Relaxed crystal structures

Li18Ta18CO36 (P-6m2), no spin, relaxed in r2SCAN:
{"group": "P-6m2", "cell": {"a": 8.766, "c": 10.525}, "sites": [["C", "1a", 0, 0, 0], ["Ta", "3j", 0.1257, 0.8743, 0], ["Ta", "3j", 0.4437, 0.5563, 0], ["Ta", "3j", 0.7773, 0.2227, 0], ["Ta", "3k", 0.2222, 0.7778, 0.5], ["Ta", "3k", 0.5556, 0.4444, 0.5], ["Ta", "3k", 0.889, 0.111, 0.5], ["O", "6n", 0.226, 0.774, 0.1321], ["O", "6n", 0.5565, 0.4435, 0.1251], ["O", "6n", 0.8826, 0.1174, 0.1323], ["O", "6n", 0.1111, 0.8889, 0.3741], ["O", "6n", 0.4447, 0.5553, 0.3743], ["O", "6n", 0.7775, 0.2225, 0.3741], ["Li", "2g", 0, 0, 0.2486], ["Li", "2h", "1/3", "2/3", 0.2523], ["Li", "2i", "2/3", "1/3", 0.2503], ["Li", "12o", 0.3351, 0.0035, 0.2526]]}

LiTaO2 (P63/mmc), relaxed in SCAN:
{"group": "P6_3/mmc", "cell": {"a": 2.878, "c": 10.465}, "sites": [["Li", "2a", 0, 0, 0], ["Ta", "2c", "1/3", "2/3", 0.25], ["O", "4f", "1/3", "2/3", 0.6225]]}
